Relaxed crystal structures

AlSiCN (P3m1), relaxed in HSE06:
{"group": "P3m1", "cell": {"a": 3.086, "c": 10.038}, "sites": [["Al", "1b", "1/3", "2/3", 0], ["C", "1b", "1/3", "2/3", 0.1993], ["Si", "1c", "2/3", "1/3", 0.2555], ["C", "1c", "2/3", "1/3", 0.4492], ["Si", "1b", "1/3", "2/3", 0.5046], ["N", "1b", "1/3", "2/3", 0.6844], ["Al", "1c", "2/3", "1/3", 0.7485], ["N", "1c", "2/3", "1/3", 0.9334]]}

AlSi4C4N (R3m), relaxed in HSE06:
{"group": "R3m", "cell": {"a": 3.077, "c": 37.764}, "sites": [["Al", "3a", 0, 0, 0], ["C", "3a", 0, 0, 0.0518], ["Si", "3a", 0, 0, 0.2008], ["C", "3a", 0, 0, 0.2512], ["Si", "3a", 0, 0, 0.4011], ["C", "3a", 0, 0, 0.4515], ["Si", "3a", 0, 0, 0.6006], ["N", "3a", 0, 0, 0.6475], ["Si", "3a", 0, 0, 0.801], ["C", "3a", 0, 0, 0.8513]]}

Al2CO (I-42d), relaxed in HSE06:
{"group": "I-42d", "cell": {"a": 4.406, "c": 9.176}, "sites": [["C", "4a", 0, 0, 0], ["O", "4b", 0, 0, 0.5], ["Al", "8d", 0.2399, 0.25, 0.125]]}
